Relaxed crystal structures

Ba2DyGaS5 (Cmc21), relaxed in PBE:
{"group": "Cmc2_1", "cell": {"a": 4.053, "b": 18.368, "c": 12.959}, "sites": [["Ba", "4a", 0, 0.1195, 0], ["Ba", "4a", 0, 0.1278, 0.3588], ["Dy", "4a", 0, 0.205, 0.6573], ["Ga", "4a", 0, 0.4409, 0.2557], ["S", "4a", 0, 0.0462, 0.6568], ["S", "4a", 0, 0.2958, 0.0185], ["S", "4a", 0, 0.3177, 0.3056], ["S", "4a", 0, 0.3477, 0.6769], ["S", "4a", 0, 0.4997, 0.9067]]}

La2DyCuS5 (Cmc21), relaxed in PBE:
{"group": "Cmc2_1", "cell": {"a": 3.974, "b": 16.591, "c": 12.073}, "sites": [["La", "4a", 0, 0.1171, 0], ["La", "4a", 0, 0.1161, 0.3494], ["Dy", "4a", 0, 0.18, 0.6695], ["Cu", "4a", 0, 0.448, 0.2688], ["S", "4a", 0, 0.0181, 0.6796], ["S", "4a", 0, 0.3021, 0.0117], ["S", "4a", 0, 0.311, 0.3295], ["S", "4a", 0, 0.3447, 0.6753], ["S", "4a", 0, 0.4955, 0.9412]]}

SrLaDyMgS5 (Cmc21), relaxed in PBE:
{"group": "Cmc2_1", "cell": {"a": 4.079, "b": 16.857, "c": 12.329}, "sites": [["La", "4a", 0, 0.1071, 0], ["Sr", "4a", 0, 0.1328, 0.3896], ["Dy", "4a", 0, 0.2094, 0.6797], ["Mg", "4a", 0, 0.4729, 0.2256], ["S", "4a", 0, 0.0527, 0.6282], ["S", "4a", 0, 0.2792, 0.0313], ["S", "4a", 0, 0.3143, 0.3279], ["S", "4a", 0, 0.3711, 0.6797], ["S", "4a", 0, 0.4974, 0.9167]]}

LiLa2DyS5 (Cmc21), relaxed in PBE:
{"group": "Cmc2_1", "cell": {"a": 4.045, "b": 16.653, "c": 12.032}, "sites": [["La", "4a", 0, 0.1086, 0], ["La", "4a", 0, 0.1247, 0.3857], ["Dy", "4a", 0, 0.1977, 0.6821], ["Li", "4a", 0, 0.4847, 0.2045], ["S", "4a", 0, 0.0466, 0.6176], ["S", "4a", 0, 0.2877, 0.0259], ["S", "4a", 0, 0.3074, 0.3363], ["S", "4a", 0, 0.3621, 0.6855], ["S", "4a", 0, 0.4999, 0.9019]]}

BaLaDyMgS5 (Cmc21), relaxed in PBE:
{"group": "Cmc2_1", "cell": {"a": 4.134, "b": 17.129, "c": 12.485}, "sites": [["La", "4a", 0, 0.1089, 0], ["Ba", "4a", 0, 0.1296, 0.3795], ["Dy", "4a", 0, 0.2099, 0.6732], ["Mg", "4a", 0, 0.4602, 0.2275], ["S", "4a", 0, 0.0525, 0.6287], ["S", "4a", 0, 0.2777, 0.0291], ["S", "4a", 0, 0.3144, 0.3184], ["S", "4a", 0, 0.3703, 0.6712], ["S", "4a", 0, 0.5037, 0.9152]]}

BaLaDyMgS5 (Cmc21), relaxed in PBE:
{"group": "Cmc2_1", "cell": {"a": 4.082, "b": 17.367, "c": 12.532}, "sites": [["Ba", "4a", 0, 0.1079, 0], ["La", "4a", 0, 0.1331, 0.3812], ["Dy", "4a", 0, 0.2065, 0.6739], ["Mg", "4a", 0, 0.4628, 0.2269], ["S", "4a", 0, 0.0534, 0.6265], ["S", "4a", 0, 0.2892, 0.0198], ["S", "4a", 0, 0.3139, 0.3156], ["S", "4a", 0, 0.3605, 0.7003], ["S", "4a", 0, 0.4867, 0.9056]]}

BaLaDyMgSeS4 (Cmc21), relaxed in PBE:
{"group": "Cmc2_1", "cell": {"a": 4.092, "b": 17.531, "c": 12.692}, "sites": [["Ba", "4a", 0, 0.1107, 0], ["La", "4a", 0, 0.1329, 0.401], ["Dy", "4a", 0, 0.2035, 0.6882], ["Mg", "4a", 0, 0.4803, 0.2281], ["S", "4a", 0, 0.054, 0.6369], ["S", "4a", 0, 0.2907, 0.0347], ["S", "4a", 0, 0.3075, 0.3289], ["Se", "4a", 0, 0.3638, 0.7073], ["S", "4a", 0, 0.4884, 0.9145]]}

BaLaDyMgSe2S3 (Cmc21), relaxed in PBE:
{"group": "Cmc2_1", "cell": {"a": 4.111, "b": 17.758, "c": 12.812}, "sites": [["Ba", "4a", 0, 0.1119, 0], ["La", "4a", 0, 0.1347, 0.4054], ["Dy", "4a", 0, 0.2063, 0.6926], ["Mg", "4a", 0, 0.4862, 0.2364], ["Se", "4a", 0, 0.0531, 0.6371], ["S", "4a", 0, 0.2895, 0.0393], ["S", "4a", 0, 0.3045, 0.3326], ["Se", "4a", 0, 0.3632, 0.7111], ["S", "4a", 0, 0.4869, 0.9197]]}
